Relaxed point defects in Ca11Al14O32 (C2)

Each is one defect in a periodic cell, named by the atoms that it adds and removes. Nearby atoms may have rearranged, and its site needn't be the most stable one. Unless it was free, the lattice is the bulk crystal's, which may come from another functional.

One Ca vacancy (Al14Ca10O32, charge -2), loosely relaxed in r2SCAN:
56
Lattice="0.0774 -5.9932 8.4852 0.0774 5.9932 8.4852 -8.4858 -5.9932 -0.0007" pbc="T T T"
Ca -3.094 -1.634 1.142
O -7.001 -5.807 1.92
O -4.602 -1.281 2.936
O -6.231 -3.417 2.974
Al -7.415 -4.697 3.15
O -2.769 0.736 3.95
Ca -4.202 -3.284 4.24
Al -4.204 -0.166 4.241
O -7.288 -5.349 4.783
Ca -7.461 -7.734 5.182
Ca -1.104 1.363 5.39
O -2.176 -3.418 5.511
O -3.807 -1.278 5.548
O -5.181 -3.896 6.303
Al -6.602 -4.879 6.352
Al -2.354 -1.882 6.355
O -0.933 -0.897 6.412
O -6.405 -6.413 7.203
O -8.047 -4.277 7.17
O -3.591 -7.096 7.282
Ca -5.316 -1.637 7.336
Al -5.215 -7.691 7.394
O -5.72 0.588 7.373
Ca -3.208 -4.733 7.541
O -3.009 -2.347 7.937
O -1.354 3.742 8.193
Ca -8.404 -6.279 8.484
Al -8.407 -3.159 8.482
O -6.974 -2.253 8.775
O -5.32 -8.342 9.029
Ca -5.123 1.262 9.431
O -2.607 -5.404 9.595
Al -3.113 -1.697 9.574
O -4.738 -1.101 9.681
O -1.921 -0.421 9.764
O -0.282 1.718 9.796
Al -6.405 -1.468 10.245
Al -5.975 -7.877 10.61
O -7.395 -6.891 10.555
Al -1.725 1.114 10.613
O -3.145 2.099 10.659
O -2.666 -2.804 10.796
Al -2.154 -4.46 10.965
O -0.477 -4.104 11.513
Ca -7.225 -4.631 11.574
O -6.836 -2.415 11.615
Ca -0.869 -1.739 11.785
O -1.042 0.646 12.184
O -5.564 -5.261 13.02
O -1.411 -2.413 13.837
Al -0.915 1.295 13.819
O -7.776 -4.104 13.936
Al -6.101 -4.462 14.489
O -5.587 -2.807 14.658
O -1.331 0.189 15.051
Al -1.844 -1.467 15.208

One Ca vacancy (Al14Ca10O32, charge -1, atomic moments summing to 0.8 μB), relaxed in r2SCAN:
56
Lattice="0.0774 -5.9932 8.4852 0.0774 5.9932 8.4852 -8.4858 -5.9932 -0.0007" pbc="T T T"
Ca -3.091 -1.679 1.151
O -6.999 -5.808 1.928
O -4.596 -1.27 2.927
O -6.22 -3.419 2.975
Al -7.408 -4.692 3.159
O -2.771 0.739 3.941
Ca -4.203 -3.287 4.241
Al -4.204 -0.165 4.241
O -7.29 -5.353 4.787
Ca -7.473 -7.716 5.209
Ca -1.104 1.331 5.398
O -2.187 -3.416 5.505
O -3.812 -1.267 5.557
O -5.182 -3.896 6.312
Al -6.603 -4.88 6.355
Al -2.355 -1.881 6.354
O -0.935 -0.893 6.404
O -6.418 -6.418 7.202
O -8.051 -4.268 7.165
O -3.603 -7.086 7.296
Ca -5.316 -1.675 7.328
Al -5.226 -7.691 7.4
O -5.775 0.579 7.37
Ca -3.221 -4.719 7.51
O -3.011 -2.354 7.933
O -1.352 3.743 8.183
Ca -8.405 -6.288 8.484
Al -8.406 -3.158 8.484
O -6.973 -2.252 8.786
O -5.319 -8.349 9.033
Ca -5.11 1.276 9.45
O -2.558 -5.412 9.595
Al -3.101 -1.696 9.566
O -4.722 -1.087 9.668
O -1.909 -0.425 9.766
O -0.277 1.726 9.805
Al -6.378 -1.451 10.226
Al -5.974 -7.876 10.612
O -7.396 -6.891 10.562
Al -1.726 1.114 10.612
O -3.15 2.093 10.652
O -2.671 -2.809 10.794
Al -2.128 -4.446 10.981
O -0.466 -4.087 11.528
Ca -7.226 -4.674 11.566
O -6.776 -2.421 11.612
Ca -0.862 -1.725 11.767
O -1.041 0.64 12.181
O -5.563 -5.257 13.027
O -1.458 -2.416 13.844
Al -0.923 1.302 13.809
O -7.788 -4.087 13.921
Al -6.128 -4.449 14.472
O -5.583 -2.812 14.661
O -1.331 0.188 15.041
Al -1.867 -1.452 15.225

One Al vacancy (Al13Ca11O32, charge -3), loosely relaxed in r2SCAN:
56
Lattice="0.0774 -5.9932 8.4852 0.0774 5.9932 8.4852 -8.4858 -5.9932 -0.0007" pbc="T T T"
Ca -2.985 -1.811 1.188
O -7.121 -5.832 1.835
O -6.206 -3.427 2.865
O -4.566 -1.273 2.94
Al -7.355 -4.721 3.145
O -2.772 0.734 3.888
Ca -4.203 -3.338 4.242
Al -4.204 -0.152 4.243
O -7.004 -5.479 4.66
Ca -7.472 -7.701 5.282
O -3.84 -1.271 5.546
Ca -1.14 1.516 5.457
O -2.202 -3.428 5.622
Al -6.541 -4.894 6.273
O -5.067 -3.965 6.298
Al -2.386 -1.832 6.375
O -1.002 -0.807 6.377
O -7.971 -4.179 6.861
O -3.72 -6.902 7.098
O -6.471 -6.411 7.211
Ca -5.423 -1.812 7.293
Al -5.257 -7.643 7.405
O -6.265 0.418 7.414
Ca -3.143 -4.69 7.598
O -3.113 -2.287 7.931
O -1.525 3.823 8.075
Ca -8.405 -5.691 8.488
Ca -8.406 -0.626 8.486
O -6.802 -2.172 8.895
O -5.215 -8.282 9.04
Ca -5.187 1.304 9.371
O -2.066 -5.573 9.556
Al -3.072 -1.649 9.567
O -1.857 -0.417 9.758
O -4.609 -0.906 9.871
O -0.359 1.817 10.113
Al -6.24 -1.462 10.353
Al -5.942 -7.825 10.594
O -7.326 -6.799 10.586
O -2.595 -2.929 10.605
Al -1.789 1.099 10.697
O -3.263 2.03 10.668
Al -2.002 -4.527 10.947
Ca -7.187 -4.476 11.512
O -0.403 -4.089 11.623
Ca -0.858 -1.707 11.685
O -6.581 -2.324 11.791
O -1.331 0.514 12.312
O -5.559 -5.261 13.083
O -1.667 -2.324 13.665
O -7.851 -4.089 13.833
Al -0.976 1.271 13.826
Al -6.252 -4.529 14.509
O -5.661 -2.931 14.854
Al -2.011 -1.461 15.102
O -1.208 0.162 15.137

One Al vacancy (Al13Ca11O32, charge -2, atomic moments summing to 0.9 μB), loosely relaxed in r2SCAN:
56
Lattice="0.0774 -5.9932 8.4852 0.0774 5.9932 8.4852 -8.4858 -5.9932 -0.0007" pbc="T T T"
Ca -3.018 -1.753 1.183
O -7.116 -5.841 1.861
O -6.192 -3.442 2.878
O -4.587 -1.257 2.935
Al -7.365 -4.712 3.157
O -2.765 0.72 3.864
Ca -4.203 -3.306 4.241
Al -4.203 -0.146 4.243
O -7.087 -5.439 4.705
Ca -7.45 -7.708 5.265
Ca -1.128 1.461 5.426
O -2.214 -3.44 5.605
O -3.819 -1.256 5.551
Al -6.55 -4.877 6.305
O -5.095 -3.929 6.305
Al -2.369 -1.844 6.37
O -0.968 -0.839 6.4
O -8.007 -4.209 6.946
O -3.675 -6.952 7.18
O -6.437 -6.406 7.206
Ca -5.391 -1.763 7.291
Al -5.244 -7.66 7.415
O -6.294 0.441 7.449
Ca -3.155 -4.688 7.574
O -3.093 -2.305 7.923
O -1.449 3.871 8.126
Ca -8.404 -5.871 8.485
Ca 0.072 5.559 8.488
O -6.884 -2.139 8.85
O -5.237 -8.3 9.048
Ca -5.173 1.306 9.392
O -2.042 -5.539 9.523
Al -3.086 -1.663 9.555
O -4.659 -0.958 9.787
O -1.892 -0.408 9.76
O -0.313 1.785 10.03
Al -6.277 -1.48 10.345
Al -5.959 -7.839 10.6
O -7.359 -6.831 10.569
O -2.618 -2.917 10.623
Al -1.778 1.121 10.661
O -3.23 2.071 10.656
Al -2.005 -4.512 10.933
Ca -7.195 -4.536 11.545
O -0.406 -4.07 11.6
Ca -0.88 -1.712 11.706
O -6.606 -2.372 11.758
O -1.246 0.559 12.262
O -5.566 -5.278 13.109
O -1.641 -2.366 13.701
Al -0.965 1.283 13.812
O -7.845 -4.074 13.856
Al -6.249 -4.521 14.527
O -5.639 -2.927 14.839
Al -1.975 -1.477 15.116
O -1.215 0.157 15.108

One interstitial Ca atom (Al14Ca12O32, charge +2), loosely relaxed in r2SCAN:
58
Lattice="0.0774 -5.9932 8.4852 0.0774 5.9932 8.4852 -8.4858 -5.9932 -0.0007" pbc="T T T"
Ca -3.075 -1.635 1.149
O -7.13 -5.842 1.947
O -6.168 -3.431 2.899
Al -7.396 -4.635 3.174
Ca -4.2 -3.276 4.233
Al -4.202 -0.14 4.236
O -7.284 -5.3 4.781
Ca -7.466 -7.633 5.188
Ca -1.116 1.364 5.395
O -2.238 -3.432 5.573
O -3.804 -1.203 5.559
Al -6.598 -4.839 6.35
Al -2.35 -1.842 6.347
O -5.183 -3.845 6.353
O -0.937 -0.844 6.351
O -6.465 -6.431 7.124
O -8.046 -4.207 7.152
O -3.628 -6.956 7.333
Ca -5.329 -1.635 7.319
Al -5.233 -7.63 7.418
Ca -3.209 -4.632 7.522
O -6.301 0.564 7.474
O -3.004 -2.304 7.929
O -1.247 3.922 8.098
Ca -8.402 -6.275 8.477
Al -8.405 -3.134 8.478
Ca -8.405 -0.001 8.479
O -7.074 -2.075 8.858
O -5.324 -8.296 9.026
Ca -5.12 1.364 9.431
O -2.028 -5.425 9.479
Al -3.094 -1.637 9.537
O -4.697 -0.958 9.624
O -1.857 -0.439 9.825
O -0.282 1.789 9.804
Al -6.266 -1.432 10.302
Al -5.975 -7.837 10.608
O -7.386 -6.834 10.606
Al -1.729 1.152 10.603
O -3.144 2.146 10.592
O -2.797 -2.842 10.759
Al -2.015 -4.428 10.891
O -4.521 -7.199 11.4
Ca -7.215 -4.625 11.558
O -0.437 -3.963 11.555
O -6.247 -2.43 11.713
Ca -0.861 -1.637 11.763
O -1.049 0.691 12.175
O -2.797 -5.073 12.344
Ca -4.123 -3.003 12.723
O -5.456 -5.075 13.096
O -1.995 -2.429 13.727
Al -0.933 1.357 13.781
O -7.813 -3.966 13.884
Al -6.235 -4.43 14.548
O -5.455 -2.843 14.683
O -1.198 0.154 15.012
Al -1.98 -1.431 15.138

One interstitial Al atom (Al15Ca11O32, charge +3), loosely relaxed in r2SCAN:
58
Lattice="0.0774 -5.9932 8.4852 0.0774 5.9932 8.4852 -8.4858 -5.9932 -0.0007" pbc="T T T"
Ca -0.052 -0.024 0.049
Ca -3.125 -1.653 1.254
O -7.178 -5.993 1.981
O -3.242 -3.835 2.223
O -6.282 -3.605 3.015
O -4.762 -1.282 3.066
Al -7.449 -4.915 3.309
O -0.562 1.817 3.321
Ca -4.278 -3.334 4.294
Al -4.348 -0.138 4.327
O -7.245 -5.845 4.865
Al -1.023 -4.527 5.351
Ca -1.367 1.362 5.472
O -8.025 -9.514 5.583
O -2.374 -3.472 5.601
O -3.743 -1.104 5.659
Al -7.554 -7.577 5.782
O -0.748 -1.104 6.327
Al -6.698 -4.959 6.383
O -5.298 -3.944 6.394
Al -2.326 -1.895 6.366
O -8.173 -4.266 7.063
O -6.685 -6.555 7.244
Ca -5.366 -1.595 7.305
O -3.713 -6.925 7.391
Al -5.296 -7.627 7.521
O -6.398 0.723 7.539
Ca -3.246 -4.616 7.594
O -2.922 -2.293 7.973
O -1.339 3.897 8.118
Al 0.006 2.821 8.414
Ca -0.049 -0.349 8.642
O -7.134 -2.107 8.743
O -5.363 -8.366 9.1
Ca -5.176 1.283 9.526
O -2.064 -5.458 9.553
Al -3.111 -1.657 9.588
O -4.743 -1.03 9.568
O -0.317 1.74 9.757
O -1.94 -0.419 9.971
Al -6.313 -1.566 10.232
O -7.482 -6.977 10.633
Al -6.077 -7.988 10.702
Al -1.733 1.188 10.692
O -2.737 -2.848 10.806
Al -2.054 -4.474 10.976
Ca -7.193 -4.694 11.476
O -6.162 -2.694 11.506
Ca -0.906 -1.662 11.881
O -0.919 0.778 12.233
O -2.988 -5.044 12.368
Ca -4.227 -2.965 12.686
O -5.626 -5.085 13.23
O -2.102 -2.421 13.789
Al -6.378 -4.284 14.606
O -5.722 -2.603 14.613
O -1.203 0.186 15.022
Al -2.049 -1.389 15.181

O in place of one Ca atom (Al14Ca10O33, charge +2), loosely relaxed in r2SCAN:
57
Lattice="0.0774 -5.9932 8.4852 0.0774 5.9932 8.4852 -8.4858 -5.9932 -0.0007" pbc="T T T"
O -0.068 0.439 0.861
Ca -3.037 -1.778 1.191
O -7.503 -5.928 1.931
O -6.115 -3.581 2.803
Al -7.41 -4.626 3.242
O -2.693 0.613 3.778
Al -4.196 -0.165 4.137
Ca -4.179 -3.305 4.199
O -7.219 -5.433 4.748
Ca -7.532 -7.703 5.231
O -3.861 -1.265 5.454
Ca -1.21 1.367 5.487
O -2.194 -3.388 5.567
Al -6.604 -4.909 6.327
O -5.183 -3.917 6.253
Al -2.424 -1.801 6.324
O -1 -0.83 6.413
O -8.058 -4.266 7.08
O -6.457 -6.432 7.208
Ca -5.431 -1.657 7.165
O -5.724 0.626 7.344
Al -5.205 -7.632 7.413
Ca -3.288 -4.559 7.415
O -3.608 -6.912 7.475
O -3.205 -2.21 7.869
O -1.385 3.681 8.099
Al 0.064 2.784 8.42
Ca 0.046 -0.365 8.487
O -7.017 -2.249 8.721
O -5.298 -8.398 8.983
Ca -4.968 1.305 9.393
Al -3.209 -1.711 9.555
O -0.28 1.666 9.739
O -1.295 -5.773 9.838
O -4.822 -1.032 9.836
O -1.982 -0.492 9.888
Al -6.462 -1.554 10.193
O -2.688 -3.111 10.423
Al -5.994 -7.943 10.544
O -7.438 -6.986 10.589
Al -1.709 1.102 10.613
O -3.1 2.127 10.607
Al -1.863 -4.463 11.031
O -4.559 -7.256 11.321
Ca -7.213 -4.73 11.526
O -6.855 -2.433 11.619
O -0.389 -3.875 11.745
Ca -0.94 -1.633 11.79
O -1.004 0.712 12.193
O -5.483 -5.162 12.982
O -1.74 -2.376 13.829
Al -0.897 1.36 13.826
O -7.743 -4.082 13.984
Al -6.053 -4.385 14.445
O -5.474 -2.749 14.616
O -1.366 0.228 15.038
Al -1.957 -1.391 15.241

O in place of one Ca atom (Al14Ca10O33, charge -2), loosely relaxed in r2SCAN:
57
Lattice="0.0774 -5.9932 8.4852 0.0774 5.9932 8.4852 -8.4858 -5.9932 -0.0007" pbc="T T T"
Ca -3.084 -1.63 1.147
O -6.967 -5.806 1.908
O -6.201 -3.431 2.977
O -4.576 -1.335 2.96
Al -7.385 -4.708 3.149
O -2.688 0.651 3.898
Ca -4.168 -3.3 4.227
Al -4.159 -0.187 4.224
O -7.247 -5.371 4.777
Ca -7.426 -7.742 5.172
Ca -1.069 1.343 5.379
O -2.133 -3.415 5.491
O -3.767 -1.28 5.55
Al -6.568 -4.89 6.343
O -5.141 -3.914 6.287
Al -2.312 -1.884 6.347
O -0.89 -0.902 6.405
O -6.378 -6.418 7.204
O -8.009 -4.274 7.155
O -3.565 -7.091 7.302
Ca -5.281 -1.643 7.328
Al -5.191 -7.693 7.4
O -5.678 0.58 7.358
Ca -3.202 -4.721 7.48
O -2.97 -2.359 7.924
O -1.346 3.718 8.184
Ca -8.37 -6.29 8.478
Al -8.379 -3.157 8.467
O -6.96 -2.229 8.753
O -5.293 -8.354 9.032
Ca -5.085 1.252 9.417
O -1.991 -5.456 9.459
Al -3.072 -1.694 9.554
O -3.495 -5.216 9.738
O -4.705 -1.119 9.67
O -1.905 -0.394 9.722
O -0.232 1.713 9.78
Al -6.379 -1.47 10.231
Al -5.952 -7.893 10.614
O -7.364 -6.896 10.559
Al -1.689 1.127 10.586
O -3.104 2.122 10.634
O -2.576 -2.786 10.771
Al -2.119 -4.443 10.967
O -0.439 -4.091 11.545
Ca -7.17 -4.634 11.555
O -6.805 -2.418 11.601
Ca -0.824 -1.735 11.797
O -1.007 0.654 12.155
O -5.493 -5.241 12.997
O -1.42 -2.44 13.833
Al -0.875 1.293 13.793
O -7.729 -4.124 13.92
Al -6.05 -4.467 14.474
O -5.552 -2.808 14.658
O -1.321 0.168 14.996
Al -1.833 -1.483 15.2

O in place of one Ca atom (Al14Ca10O33, charge -4), loosely relaxed in r2SCAN:
57
Lattice="0.0774 -5.9932 8.4852 0.0774 5.9932 8.4852 -8.4858 -5.9932 -0.0007" pbc="T T T"
Ca -8.432 -5.995 0.074
Ca -2.971 -1.807 1.132
O -7.052 -5.862 1.892
O -6.049 -3.504 2.871
O -4.441 -1.281 2.907
Al -7.324 -4.669 3.146
O -2.744 0.765 3.975
Ca -4.12 -3.391 4.193
Al -4.18 -0.161 4.239
O -7.025 -5.357 4.701
Ca -7.386 -7.644 5.248
O -3.827 -1.295 5.544
O -2.26 -3.537 5.602
O -0.957 -0.952 6.003
Ca -1.563 1.329 6.016
Al -6.564 -4.872 6.329
Al -2.333 -1.905 6.292
O -5.124 -3.871 6.402
O -6.257 -6.426 7.042
O -7.964 -4.073 6.991
O -3.506 -7.036 7.338
Ca -5.278 -1.675 7.315
Al -5.14 -7.678 7.403
O -6.282 0.47 7.447
Ca -3.176 -4.676 7.618
O -2.977 -2.331 7.894
O -2.721 1.374 8.102
O -1.067 4.018 8.151
Al -8.319 -3.19 8.429
O -6.973 -2.145 8.817
O -5.219 -8.282 9.047
Ca -4.856 1.328 9.188
O -2.019 -5.586 9.592
Al -3.059 -1.748 9.557
O -4.683 -1.087 9.639
Al -1.942 1.133 9.702
O -0.336 1.861 9.779
O -1.892 -0.579 9.98
Al -6.274 -1.494 10.316
Al -5.866 -7.884 10.647
O -2.811 -3.068 10.61
O -3.094 2.08 10.677
O -7.234 -6.924 10.895
Al -1.987 -4.532 11.004
O -0.34 -4.011 11.378
Ca -7.387 -4.729 11.542
O -6.658 -2.456 11.668
Ca -0.817 -1.637 11.74
O -0.844 0.505 12.384
O -5.569 -5.312 13.108
O -1.556 -2.401 13.828
Al -0.868 1.316 13.859
O -7.8 -3.926 14.072
Al -6.182 -4.485 14.52
O -5.413 -2.965 14.811
Al -1.816 -1.411 15.176
O -1.18 0.255 15.214

O in place of one Ca atom (Al14Ca10O33, charge -1, atomic moments summing to 0.9 μB), loosely relaxed in r2SCAN:
57
Lattice="0.0774 -5.9932 8.4852 0.0774 5.9932 8.4852 -8.4858 -5.9932 -0.0007" pbc="T T T"
Ca -3.095 -1.805 1.112
O -6.987 -5.808 1.92
O -4.538 -1.289 2.9
O -6.178 -3.419 2.982
Al -7.364 -4.696 3.165
O -2.687 0.665 3.926
Ca -4.159 -3.301 4.212
Al -4.16 -0.183 4.227
O -7.256 -5.376 4.782
Ca -7.431 -7.743 5.172
Ca -1.056 1.331 5.428
O -2.147 -3.425 5.491
O -3.773 -1.295 5.531
Al -6.569 -4.893 6.339
O -5.142 -3.921 6.255
Al -2.319 -1.891 6.347
O -0.896 -0.91 6.411
O -6.362 -6.416 7.201
O -8.001 -4.273 7.162
O -3.557 -7.108 7.326
Ca -5.292 -1.647 7.31
O -5.695 0.571 7.348
Al -5.191 -7.705 7.389
Ca -3.257 -4.723 7.366
O -2.985 -2.383 7.921
O -1.305 3.753 8.186
Ca -8.355 -6.297 8.479
Al -8.357 -3.158 8.475
O -6.931 -2.249 8.77
O -5.296 -8.367 9.023
Ca -5.115 1.245 9.406
O -2.133 -5.428 9.534
Al -3.071 -1.689 9.542
O -3.537 -5.151 9.739
O -4.696 -1.097 9.671
O -1.873 -0.425 9.73
O -0.237 1.719 9.783
Al -6.362 -1.459 10.23
Al -5.943 -7.886 10.605
O -7.349 -6.883 10.565
Al -1.683 1.104 10.584
O -3.107 2.091 10.611
O -2.594 -2.788 10.771
Al -2.073 -4.39 11.07
Ca -7.175 -4.633 11.553
O -0.414 -4.055 11.569
O -6.777 -2.415 11.601
Ca -0.801 -1.698 11.802
O -1.013 0.651 12.161
O -5.497 -5.243 12.986
O -1.426 -2.439 13.839
Al -0.873 1.299 13.793
O -7.731 -4.118 13.911
Al -6.056 -4.467 14.463
O -5.549 -2.811 14.642
O -1.337 0.185 15.007
Al -1.825 -1.471 15.206

O in place of one Ca atom (Al14Ca10O33, charge -3, atomic moments summing to 0.9 μB), loosely relaxed in r2SCAN:
57
Lattice="0.0774 -5.9932 8.4852 0.0774 5.9932 8.4852 -8.4858 -5.9932 -0.0007" pbc="T T T"
Ca -2.965 -1.915 1.113
O -7.079 -5.856 1.866
O -3.176 -3.892 2.475
O -6.085 -3.513 2.867
O -4.471 -1.29 2.907
Al -7.339 -4.687 3.129
O -2.702 0.683 3.841
Al -4.153 -0.161 4.214
Ca -4.247 -3.291 4.323
O -7.17 -5.31 4.742
Ca -7.358 -7.692 5.245
Ca -1.05 1.313 5.37
O -2.274 -3.525 5.592
O -3.826 -1.263 5.554
O -0.936 -0.948 5.933
Al -2.318 -1.88 6.267
Al -6.567 -4.883 6.367
O -5.139 -3.876 6.416
O -6.257 -6.44 7.029
O -7.975 -4.115 7.033
O -3.513 -7.099 7.316
Ca -5.279 -1.677 7.328
Al -5.159 -7.7 7.417
O -6.275 0.456 7.432
Ca -3.14 -4.698 7.567
O -2.959 -2.289 7.869
O -1.077 3.982 8.1
Ca -8.354 -0.059 8.447
Al -8.34 -3.215 8.455
O -6.991 -2.137 8.803
O -2.82 1.758 8.858
O -5.279 -8.272 9.069
Ca -5.02 1.321 9.336
O -1.954 -5.571 9.461
Al -3.062 -1.734 9.537
O -4.688 -1.067 9.624
O -0.243 1.902 9.88
O -1.881 -0.59 9.985
Al -6.282 -1.492 10.294
Al -1.738 1.103 10.381
O -2.81 -3.081 10.556
Al -5.9 -7.867 10.67
Al -1.997 -4.556 10.885
O -7.265 -6.917 11.002
O -0.384 -4.053 11.469
Ca -7.248 -4.668 11.565
O -6.605 -2.417 11.68
Ca -0.834 -1.672 11.716
O -1.022 0.684 12.113
O -5.505 -5.273 13.088
Al -0.934 1.313 13.716
O -1.536 -2.445 13.756
O -7.81 -4.047 13.92
Al -6.188 -4.514 14.499
O -5.499 -2.972 14.833
O -1.198 0.174 15.021
Al -1.839 -1.485 15.123

O in place of one Al atom (Al13Ca11O33, charge +1, atomic moments summing to 1.7 μB), loosely relaxed in r2SCAN:
57
Lattice="0.0774 -5.9932 8.4852 0.0774 5.9932 8.4852 -8.4858 -5.9932 -0.0007" pbc="T T T"
Ca -3.111 -1.732 1.226
O -7.128 -5.821 1.863
O -6.069 -3.528 2.87
O -4.62 -1.271 2.923
Al -7.356 -4.676 3.176
O -2.504 0.175 4.036
Ca -4.173 -3.309 4.189
Al -4.228 -0.214 4.246
O -7.186 -5.393 4.768
Ca -7.429 -7.712 5.178
Ca -1.039 1.425 5.312
O -2.232 -3.452 5.542
O -3.796 -1.259 5.583
Al -6.607 -4.853 6.342
O -5.225 -3.806 6.261
Al -2.315 -1.873 6.348
O -0.885 -0.924 6.448
O -8.044 -4.203 7.142
O -6.355 -6.342 7.248
Ca -3.38 -4.647 7.317
Ca -5.33 -1.662 7.286
Al -5.206 -7.647 7.435
O -3.575 -7.001 7.401
O -6.179 0.534 7.441
O -3.03 -2.377 7.91
O -1.209 4.025 8.274
Ca -8.221 0.018 8.37
Ca -8.364 -6.317 8.491
Al 0.073 2.837 8.492
O -7.065 -2.073 8.763
O -5.273 -8.345 9.043
Ca -5.084 1.304 9.434
O -2.647 -5.084 9.509
Al -3.136 -1.731 9.508
O -4.726 -1.085 9.702
O -0.311 1.685 9.754
O -1.897 -0.588 9.904
Al -6.366 -1.477 10.294
Al -5.988 -7.912 10.607
O -7.39 -6.912 10.595
O -2.381 -4.364 10.638
Al -1.713 1.044 10.621
O -3.113 2.064 10.569
O -2.986 -3.09 10.726
Ca -7.203 -4.672 11.588
O -6.773 -2.462 11.613
O -0.296 -3.858 11.69
Ca -0.866 -1.737 11.842
O -1.057 0.645 12.212
O -5.47 -5.19 13.076
Al -0.913 1.328 13.81
O -7.785 -4.071 13.935
O -1.568 -2.389 13.89
Al -6.136 -4.428 14.505
O -5.554 -2.819 14.747
O -1.242 0.24 15.146
Al -1.9 -1.419 15.238

O in place of one Al atom (Al13Ca11O33, charge -1), loosely relaxed in r2SCAN:
57
Lattice="0.0774 -5.9932 8.4852 0.0774 5.9932 8.4852 -8.4858 -5.9932 -0.0007" pbc="T T T"
Ca -3.063 -1.52 1.374
O -7.153 -5.829 1.908
O -5.979 -3.59 2.853
Al -7.269 -4.703 3.264
O -0.159 2.227 3.492
O -2.456 0.033 3.684
Ca -4.186 -3.261 4.243
Al -4.11 -0.183 4.199
O -6.982 -5.531 4.788
Ca -7.467 -7.758 5.123
Ca -1.211 1.35 5.187
O -2.221 -3.479 5.57
O -3.812 -1.244 5.588
O -5.224 -3.81 6.348
Al -2.34 -1.877 6.343
Al -6.608 -4.87 6.378
O -0.874 -0.976 6.41
O -8.099 -4.204 7.081
Ca -5.337 -1.618 7.291
O -3.635 -6.958 7.405
O -6.387 -6.298 7.387
Al -5.25 -7.62 7.484
Ca -3.312 -4.627 7.462
O -6.22 0.582 7.468
O -3.072 -2.327 7.899
O -1.277 3.984 8.278
Al 0.045 2.841 8.444
Ca -8.349 -11.927 8.463
Ca 0.042 -0.315 8.484
O -7.121 -2.038 8.726
O -5.28 -8.362 9.065
O -2.106 -5.289 9.38
Al -3.144 -1.666 9.521
Ca -5.02 1.312 9.451
O -4.786 -1.056 9.639
O -2.029 -0.322 9.685
O -0.244 1.721 9.761
Al -6.396 -1.479 10.264
Al -6.037 -7.959 10.615
O -7.455 -6.973 10.555
O -2.466 -4.67 10.633
Al -1.705 1.15 10.592
O -2.691 -2.803 10.708
O -3.054 2.233 10.651
O -4.671 -7.244 11.453
Ca -7.153 -4.747 11.576
O -6.782 -2.513 11.56
Ca -1.022 -1.837 11.855
O -1.084 0.63 12.166
O -5.346 -5.128 13.112
Al -0.931 1.279 13.778
O -7.78 -4.146 13.864
O -1.791 -2.489 13.93
Al -6.132 -4.42 14.509
O -5.655 -2.772 14.785
O -1.245 0.163 15.087
Al -1.984 -1.461 15.255

O in place of one Al atom (Al13Ca11O33, charge -3), loosely relaxed in r2SCAN:
57
Lattice="0.0774 -5.9932 8.4852 0.0774 5.9932 8.4852 -8.4858 -5.9932 -0.0007" pbc="T T T"
Ca -0.16 -0.044 0.127
O -6.969 -5.741 1.966
Al -7.388 -4.645 3.267
O -6.4 -3.232 3.475
O -2.776 0.672 3.817
Ca -4.155 -3.269 4.109
Al -4.221 -0.215 4.148
O -7.322 -5.429 4.838
Ca -1.121 1.228 5.39
O -3.862 -1.273 5.531
O -2.158 -3.366 5.576
O -5.185 -3.859 6.185
Al -6.611 -4.812 6.31
Al -2.419 -1.832 6.423
O -3.562 -7.003 6.492
O -1.193 -0.667 6.726
O -6.239 -6.352 7.179
O -7.96 -4.189 7.244
Ca -5.438 -1.835 7.305
Ca -3.342 -4.79 7.409
O -6.558 0.14 7.376
O -3.14 -2.443 7.928
O -1.385 3.911 8.078
O -5.457 -5.803 8.358
Al -0.06 2.853 8.522
Ca -4.131 -7.756 8.604
Ca -8.226 -6.331 8.567
O -7.24 -2.098 9.047
Ca -5.239 1.282 9.027
O -6.05 -8.652 9.289
O -2.157 -5.313 9.34
Al -3.122 -1.743 9.538
O -4.736 -1.06 9.516
O -1.856 -0.553 9.819
O -0.418 1.753 9.816
Al -6.254 -1.407 10.36
O -3.376 1.842 10.517
Al -1.838 1.044 10.596
Al -6.17 -7.879 10.824
O -7.469 -6.723 10.813
O -2.769 -2.876 10.785
Al -2.112 -4.496 10.87
O -4.556 -7.279 11.29
O -0.458 -4.136 11.436
Ca -7.181 -4.496 11.62
Ca -0.852 -1.746 11.732
O -6.172 -2.373 11.764
O -1.169 0.734 12.221
O -5.565 -5.32 13.052
O -1.229 -2.492 13.762
Al -0.844 1.419 13.813
O -7.683 -4.013 13.902
Ca -5.346 -1.867 13.889
Al -6.182 -4.705 14.585
Al -1.788 -1.421 14.967
O -1.085 0.216 15.053
O -5.027 -3.581 15.284
